Relaxed structures: Pnma SnSe(100) on R-3c Al2O3(0001)

2 cells of SnSe(100) on 2 of Al2O3(0001), with [001] along [1-210]; the film is strained by +3.1% and +0.0% in the plane and −0.9% along its normal. The learned potential PET-MAD placed the film on the substrate, for up to three pairs of terminations. DFT then relaxed up to 6 Å on each side of the interface, with the rest of the substrate held and the rest of the film rigid, and the same atoms of each slab alone.

The interface (32 Al, 48 O, 16 Se and 16 Sn atoms), relaxed in r2SCAN+rVV10:
112
Lattice="4.7491 0 0 0 8.2256 0 0 0 51.84" pbc="T T F"
Al 0.001 2.742 6.8
Al 2.375 6.855 6.8
O 3.249 0.062 6.993
O 0.804 1.268 6.993
O 3.071 2.781 6.992
O 0.875 4.175 6.993
O 3.178 5.381 6.993
O 0.697 6.894 6.992
Al 2.375 1.37 7.876
Al 0 5.483 7.876
Al 0 0 8.139
Al 2.375 4.112 8.139
O 1.637 0.089 9.14
O 3.853 1.371 9.141
O 1.634 2.649 9.139
O 4.012 4.202 9.14
O 1.478 5.484 9.141
O 4.009 6.762 9.139
Al 0 2.741 10.014
Al 2.375 6.854 10.014
Al 2.374 1.371 10.471
Al 0 5.484 10.471
O 0.727 1.482 11.317
O 3.295 2.742 11.317
O 0.727 4.001 11.317
O 3.102 5.595 11.317
O 0.92 6.855 11.317
O 3.102 8.114 11.317
Al 0 0 12.155
Al 2.375 4.113 12.155
Al 0 2.742 12.638
Al 2.375 6.855 12.638
O 1.454 0 13.476
O 4.022 1.26 13.476
O 1.647 2.853 13.476
O 3.829 4.113 13.476
O 1.647 5.372 13.476
O 4.022 6.966 13.476
Al 2.375 1.371 14.314
Al 0 5.484 14.314
Al 0 0 14.796
Al 2.375 4.113 14.796
O 3.102 0.111 15.634
O 0.92 1.371 15.634
O 3.102 2.631 15.634
O 0.727 4.224 15.634
O 3.295 5.484 15.634
O 0.727 6.743 15.634
Al 0 2.742 16.473
Al 2.375 6.855 16.473
Al 2.375 1.371 16.955
Al 0 5.484 16.955
O 4.022 1.482 17.793
O 1.454 2.742 17.793
O 4.022 4.001 17.793
O 1.647 5.595 17.793
O 3.829 6.855 17.793
O 1.647 8.114 17.793
Al 0.013 0.027 18.671
Al 2.358 4.092 18.652
Al 2.385 6.85 19.016
Al 4.746 2.75 19.139
O 3.086 2.848 19.949
O 0.726 1.252 19.955
O 0.905 4.13 19.953
O 3.1 5.458 20.03
O 3.254 8.181 20.01
O 0.85 6.93 20.05
Al 2.364 1.413 21.012
Al 0.006 5.434 21.058
Al 0.003 0.043 21.321
Al 2.364 4.065 21.269
Al 2.368 6.837 21.651
O 1.604 0.095 22.123
O 3.881 1.369 22.115
O 1.621 2.69 22.109
O 3.944 4.162 22.109
O 1.521 5.408 22.133
O 4.033 6.814 22.075
Al 4.742 2.752 22.709
Sn 2.245 0.663 24.801
Sn 2.225 4.925 24.852
Se 0.358 2.779 25.125
Se 0.32 6.907 25.223
Se 2.653 0.717 27.617
Se 2.654 4.867 27.631
Sn 4.547 6.915 27.898
Sn 4.343 2.785 28.081
Sn 1.032 0.742 30.54
Sn 1.032 4.855 30.54
Se 2.849 2.789 30.89
Se 2.849 6.902 30.89
Se 0.474 0.733 33.254
Se 0.474 4.846 33.254
Sn 3.408 2.797 33.604
Sn 3.408 6.91 33.604
Sn 2.175 0.742 36.234
Sn 2.175 4.854 36.234
Se 0.358 2.809 36.584
Se 0.358 6.922 36.584
Se 2.732 0.753 38.947
Se 2.732 4.866 38.947
Sn 4.55 2.797 39.297
Sn 4.55 6.91 39.297
Sn 0.995 0.745 42.006
Sn 0.995 4.858 42.006
Se 2.824 2.803 42.314
Se 2.824 6.916 42.314
Se 0.442 0.748 44.691
Se 0.442 4.861 44.691
Sn 3.349 2.805 44.996
Sn 3.349 6.918 44.996

The strained slab of Pnma SnSe(100) alone (16 Se and 16 Sn atoms), relaxed in r2SCAN+rVV10:
32
Lattice="4.7491 0 0 0 8.2256 0 0 0 33.6" pbc="T T F"
Sn 2.246 0.734 6.755
Sn 2.246 4.846 6.754
Se 0.405 2.791 7.046
Se 0.406 6.903 7.046
Se 2.775 0.734 9.42
Se 2.775 4.847 9.418
Sn 4.619 2.791 9.733
Sn 4.619 6.904 9.733
Sn 1.053 0.742 12.422
Sn 1.053 4.855 12.422
Se 2.87 2.789 12.771
Se 2.87 6.902 12.771
Se 0.495 0.733 15.136
Se 0.495 4.845 15.136
Sn 3.429 2.797 15.486
Sn 3.429 6.91 15.486
Sn 2.197 0.741 18.116
Sn 2.197 4.854 18.116
Se 0.379 2.809 18.466
Se 0.379 6.922 18.466
Se 2.753 0.753 20.829
Se 2.753 4.866 20.829
Sn 4.571 2.797 21.179
Sn 4.571 6.909 21.179
Sn 1.016 0.745 23.888
Sn 1.016 4.858 23.888
Se 2.845 2.803 24.195
Se 2.845 6.916 24.195
Se 0.463 0.748 26.573
Se 0.463 4.861 26.573
Sn 3.37 2.805 26.878
Sn 3.37 6.918 26.878
